Relaxed structures from a DFT study of SiH4 adsorbed on bare GaN(10-10)

They can include metastable forms and reference structures, such as a clean host or a free molecule. Learned potentials proposed many of the starting structures, and made any amorphous part.

A slab (Ga48H4N48Si), relaxed in r2SCAN+rVV10 with the first 48 atoms held:
101
Lattice="10.8451 0 0 -4.9375 9.0948 0 0 0 26" pbc="T T F"
N 8.517 0.959 5
N 0.464 2.475 5
N 3.256 3.991 5
N 6.048 5.507 5
N -2.005 7.022 5
N 0.787 8.538 5
Ga 1.319 0.9 5.248
Ga 4.111 2.416 5.248
Ga 6.903 3.932 5.249
Ga -1.15 5.448 5.248
Ga 1.642 6.963 5.248
Ga 4.434 8.479 5.248
Ga 6.825 0.746 5.797
Ga -1.228 2.262 5.797
Ga 1.564 3.777 5.797
Ga 4.356 5.293 5.797
Ga -3.697 6.809 5.797
Ga -0.904 8.325 5.797
N 3.105 0.939 5.881
N 5.897 2.455 5.882
N -2.155 3.97 5.882
N 0.637 5.486 5.881
N 3.429 7.002 5.881
N -4.624 8.518 5.881
N 7.118 0.207 7.729
N -0.935 1.723 7.729
N 1.857 3.238 7.729
N 4.649 4.754 7.729
N -3.404 6.27 7.729
N -0.612 7.786 7.729
Ga -0.011 0.02 7.779
Ga 2.781 1.536 7.779
Ga 5.574 3.052 7.779
Ga -2.48 4.567 7.779
Ga 0.313 6.083 7.779
Ga 3.105 7.599 7.779
N 1.699 0.199 8.649
Ga 8.215 1.515 8.622
N 4.491 1.715 8.649
Ga 0.163 3.03 8.622
N 7.283 3.232 8.65
Ga 2.955 4.546 8.622
N -0.769 4.747 8.649
Ga 5.747 6.062 8.622
N 2.023 6.262 8.649
Ga -2.306 7.577 8.622
N 4.815 7.778 8.649
Ga 0.486 9.093 8.622
Ga 1.396 0.759 10.507
N 8.518 0.957 10.478
Ga 4.19 2.272 10.509
N 0.461 2.472 10.482
Ga 6.982 3.787 10.509
N 3.257 3.987 10.48
Ga -1.071 5.302 10.509
N 6.049 5.504 10.479
Ga 1.719 6.822 10.508
N -2.003 7.019 10.48
Ga 4.511 8.338 10.505
N 0.791 8.538 10.48
Ga 1.545 3.809 11.345
Ga 4.34 5.324 11.345
Ga -3.713 6.84 11.345
Ga -0.92 8.358 11.344
Ga 6.812 0.783 11.355
N 3.09 0.964 11.401
Ga 9.593 2.292 11.358
N 5.883 2.482 11.4
N -2.17 3.997 11.401
N 0.625 5.513 11.402
N 3.417 7.027 11.401
N 6.206 8.541 11.399
N 7.131 0.186 13.234
N 9.918 1.698 13.243
N 1.871 3.214 13.243
N 4.665 4.732 13.245
N 7.451 6.244 13.244
N -0.599 7.76 13.241
Ga 2.799 1.506 13.334
Ga 5.601 3.021 13.334
Ga 8.377 4.527 13.335
Ga 0.329 6.053 13.335
Ga 3.114 7.574 13.323
Ga -4.93 9.093 13.318
Ga 5.346 0.145 13.864
Ga 0.081 3.174 13.867
Ga 2.876 4.692 13.87
Ga 5.665 6.212 13.868
Ga -2.385 7.722 13.867
Ga 8.146 1.635 13.965
N 1.697 0.2 14.131
N 4.492 1.719 14.13
N 7.283 3.231 14.139
N -0.772 4.749 14.13
N 2.024 6.268 14.136
N 4.81 7.792 14.144
H 8.419 0.823 15.703
H 10.658 0.202 16.442
Si 9.221 0.067 16.748
H 3.76 7.789 16.855
H 8.896 0.829 17.983

A slab (Ga48H4N48Si), relaxed in r2SCAN+rVV10 with the first 48 atoms held:
101
Lattice="10.8451 0 0 -4.9375 9.0948 0 0 0 26" pbc="T T F"
N 8.517 0.959 5
N 0.464 2.475 5
N 3.256 3.991 5
N 6.048 5.507 5
N -2.005 7.022 5
N 0.787 8.538 5
Ga 1.319 0.9 5.248
Ga 4.111 2.416 5.248
Ga 6.903 3.932 5.249
Ga -1.15 5.448 5.248
Ga 1.642 6.963 5.248
Ga 4.434 8.479 5.248
Ga 6.825 0.746 5.797
Ga -1.228 2.262 5.797
Ga 1.564 3.777 5.797
Ga 4.356 5.293 5.797
Ga -3.697 6.809 5.797
Ga -0.904 8.325 5.797
N 3.105 0.939 5.881
N 5.897 2.455 5.882
N -2.155 3.97 5.882
N 0.637 5.486 5.881
N 3.429 7.002 5.881
N -4.624 8.518 5.881
N 7.118 0.207 7.729
N -0.935 1.723 7.729
N 1.857 3.238 7.729
N 4.649 4.754 7.729
N -3.404 6.27 7.729
N -0.612 7.786 7.729
Ga -0.011 0.02 7.779
Ga 2.781 1.536 7.779
Ga 5.574 3.052 7.779
Ga -2.48 4.567 7.779
Ga 0.313 6.083 7.779
Ga 3.105 7.599 7.779
N 1.699 0.199 8.649
Ga 8.215 1.515 8.622
N 4.491 1.715 8.649
Ga 0.163 3.03 8.622
N 7.283 3.232 8.65
Ga 2.955 4.546 8.622
N -0.769 4.747 8.649
Ga 5.747 6.062 8.622
N 2.023 6.262 8.649
Ga -2.306 7.577 8.622
N 4.815 7.778 8.649
Ga 0.486 9.093 8.622
Ga 1.398 0.755 10.508
N 8.518 0.956 10.48
Ga 4.19 2.27 10.509
N 0.466 2.471 10.479
Ga 6.98 3.791 10.509
N 3.258 3.987 10.48
Ga -1.073 5.306 10.505
N 6.052 5.507 10.479
Ga 1.719 6.822 10.507
N -2.003 7.019 10.478
Ga 4.514 8.335 10.509
N 0.785 8.535 10.481
Ga 6.806 0.777 11.345
Ga -1.244 2.292 11.345
Ga 1.548 3.807 11.344
Ga 4.341 5.326 11.343
N 3.091 0.965 11.4
N 5.886 2.48 11.402
N -2.166 3.995 11.401
N 0.623 5.509 11.399
Ga -3.709 6.846 11.355
N 3.414 7.027 11.4
Ga -0.929 8.354 11.358
N -4.639 8.545 11.4
N 7.133 0.181 13.242
N -0.919 1.7 13.244
N 1.867 3.211 13.243
N 4.663 4.727 13.241
N -3.39 6.248 13.233
N -0.604 7.76 13.243
Ga 2.793 1.494 13.334
Ga 5.59 3.02 13.334
Ga 8.376 4.542 13.322
Ga 0.331 6.06 13.317
Ga 3.123 7.569 13.332
Ga -4.92 9.083 13.334
Ga 5.342 0.141 13.867
Ga 8.137 1.66 13.87
Ga 0.082 3.179 13.867
Ga 2.877 4.689 13.866
Ga 5.67 6.208 13.863
Ga -2.376 7.697 13.964
N 1.7 0.199 14.138
N 4.489 1.716 14.129
N 7.285 3.235 14.135
N -0.774 4.759 14.144
N 2.021 6.262 14.13
N 4.816 7.781 14.129
H -2.125 6.874 15.703
H 0.144 6.33 16.408
Si -1.282 6.163 16.747
H -1.763 4.778 16.887
H -1.603 6.939 17.974

A slab (Ga48H4N48Si), relaxed in r2SCAN+rVV10 with the first 48 atoms held:
101
Lattice="10.8451 0 0 -4.9375 9.0948 0 0 0 26" pbc="T T F"
N 8.517 0.959 5
N 0.464 2.475 5
N 3.256 3.991 5
N 6.048 5.507 5
N -2.005 7.022 5
N 0.787 8.538 5
Ga 1.319 0.9 5.248
Ga 4.111 2.416 5.248
Ga 6.903 3.932 5.249
Ga -1.15 5.448 5.248
Ga 1.642 6.963 5.248
Ga 4.434 8.479 5.248
Ga 6.825 0.746 5.797
Ga -1.228 2.262 5.797
Ga 1.564 3.777 5.797
Ga 4.356 5.293 5.797
Ga -3.697 6.809 5.797
Ga -0.904 8.325 5.797
N 3.105 0.939 5.881
N 5.897 2.455 5.882
N -2.155 3.97 5.882
N 0.637 5.486 5.881
N 3.429 7.002 5.881
N -4.624 8.518 5.881
N 7.118 0.207 7.729
N -0.935 1.723 7.729
N 1.857 3.238 7.729
N 4.649 4.754 7.729
N -3.404 6.27 7.729
N -0.612 7.786 7.729
Ga -0.011 0.02 7.779
Ga 2.781 1.536 7.779
Ga 5.574 3.052 7.779
Ga -2.48 4.567 7.779
Ga 0.313 6.083 7.779
Ga 3.105 7.599 7.779
N 1.699 0.199 8.649
Ga 8.215 1.515 8.622
N 4.491 1.715 8.649
Ga 0.163 3.03 8.622
N 7.283 3.232 8.65
Ga 2.955 4.546 8.622
N -0.769 4.747 8.649
Ga 5.747 6.062 8.622
N 2.023 6.262 8.649
Ga -2.306 7.577 8.622
N 4.815 7.778 8.649
Ga 0.486 9.093 8.622
Ga 1.396 0.759 10.505
N 8.521 0.96 10.481
Ga 4.187 2.274 10.508
N 0.465 2.472 10.478
Ga 6.982 3.787 10.51
N 3.254 3.988 10.48
Ga -1.071 5.303 10.508
N 6.049 5.503 10.48
Ga 1.72 6.819 10.509
N -2.003 7.019 10.479
Ga 4.511 8.338 10.507
N 0.79 8.536 10.48
Ga 6.809 0.779 11.345
Ga 4.337 5.325 11.344
Ga -3.713 6.84 11.345
Ga -0.921 8.356 11.345
N 3.091 0.962 11.401
Ga -1.24 2.299 11.358
N 5.882 2.479 11.402
Ga 1.54 3.808 11.355
N -2.17 3.997 11.401
N 0.622 5.513 11.4
N 3.416 7.029 11.401
N -4.636 8.543 11.399
N 7.13 0.182 13.243
N -0.919 1.703 13.243
N 1.868 3.216 13.234
N 4.664 4.729 13.241
N -3.387 6.248 13.243
N -0.602 7.761 13.244
Ga 2.797 1.514 13.322
Ga 5.59 3.021 13.335
Ga -2.451 4.536 13.334
Ga 0.323 6.043 13.334
Ga 3.12 7.568 13.333
Ga 5.906 9.088 13.318
Ga 5.343 0.144 13.87
Ga 8.139 1.661 13.867
Ga 2.873 4.691 13.864
Ga 5.669 6.206 13.867
Ga -2.388 7.728 13.868
Ga 0.099 3.155 13.965
N 1.691 0.211 14.144
N 4.486 1.717 14.135
N 7.283 3.234 14.13
N -0.77 4.747 14.138
N 2.02 6.264 14.129
N 4.816 7.781 14.131
H 0.631 2.483 15.703
H -0.059 0.267 16.449
Si 0.834 1.401 16.75
H 2.272 1.098 16.852
H 0.373 2.091 17.984

A slab (Ga48H4N48Si), relaxed in r2SCAN+rVV10 with the first 48 atoms held:
101
Lattice="10.8451 0 0 -4.9375 9.0948 0 0 0 26" pbc="T T F"
N 8.517 0.959 5
N 0.464 2.475 5
N 3.256 3.991 5
N 6.048 5.507 5
N -2.005 7.022 5
N 0.787 8.538 5
Ga 1.319 0.9 5.248
Ga 4.111 2.416 5.248
Ga 6.903 3.932 5.249
Ga -1.15 5.448 5.248
Ga 1.642 6.963 5.248
Ga 4.434 8.479 5.248
Ga 6.825 0.746 5.797
Ga -1.228 2.262 5.797
Ga 1.564 3.777 5.797
Ga 4.356 5.293 5.797
Ga -3.697 6.809 5.797
Ga -0.904 8.325 5.797
N 3.105 0.939 5.881
N 5.897 2.455 5.882
N -2.155 3.97 5.882
N 0.637 5.486 5.881
N 3.429 7.002 5.881
N -4.624 8.518 5.881
N 7.118 0.207 7.729
N -0.935 1.723 7.729
N 1.857 3.238 7.729
N 4.649 4.754 7.729
N -3.404 6.27 7.729
N -0.612 7.786 7.729
Ga -0.011 0.02 7.779
Ga 2.781 1.536 7.779
Ga 5.574 3.052 7.779
Ga -2.48 4.567 7.779
Ga 0.313 6.083 7.779
Ga 3.105 7.599 7.779
N 1.699 0.199 8.649
Ga 8.215 1.515 8.622
N 4.491 1.715 8.649
Ga 0.163 3.03 8.622
N 7.283 3.232 8.65
Ga 2.955 4.546 8.622
N -0.769 4.747 8.649
Ga 5.747 6.062 8.622
N 2.023 6.262 8.649
Ga -2.306 7.577 8.622
N 4.815 7.778 8.649
Ga 0.486 9.093 8.622
Ga 1.392 0.766 10.487
N 8.521 0.957 10.48
Ga 4.191 2.273 10.501
N 0.463 2.476 10.477
Ga 6.977 3.795 10.51
N 3.255 3.986 10.48
Ga -1.073 5.305 10.507
N 6.055 5.516 10.486
Ga 1.717 6.826 10.509
N -2.002 7.017 10.47
Ga 4.511 8.335 10.502
N 0.776 8.537 10.485
Ga 6.805 0.775 11.343
Ga 4.343 5.326 11.343
N 3.082 0.948 11.39
Ga -1.248 2.308 11.351
N 5.88 2.478 11.4
Ga 1.536 3.819 11.351
N 8.67 4.003 11.401
N 0.62 5.52 11.4
Ga -3.68 6.834 11.384
N 3.418 7.03 11.4
Ga -0.934 8.325 11.384
N -4.619 8.543 11.391
N 7.132 0.18 13.242
Ga 2.838 1.528 13.238
N -0.918 1.693 13.226
N 1.873 3.208 13.225
N 4.663 4.728 13.243
Ga 5.873 9.063 13.239
Ga 5.59 3.019 13.334
Ga -2.459 4.554 13.338
Ga 0.312 6.059 13.337
N -3.372 6.288 13.255
Ga 3.123 7.567 13.334
N -0.644 7.769 13.255
Ga 5.34 0.12 13.863
Ga 8.138 1.664 13.86
Ga 2.871 4.692 13.86
Ga 5.69 6.197 13.863
Ga 0.101 3.143 13.96
N 4.484 1.703 14.122
N 7.283 3.236 14.123
N -0.762 4.733 14.123
N 2.019 6.265 14.122
N 4.829 7.778 14.122
N 1.679 0.238 14.176
Ga -2.294 7.555 14.282
H 0.625 2.187 15.613
Si 1.363 0.831 15.769
H -2.126 7.245 15.794
H 2.575 1.182 16.536
H 0.416 0.011 16.552
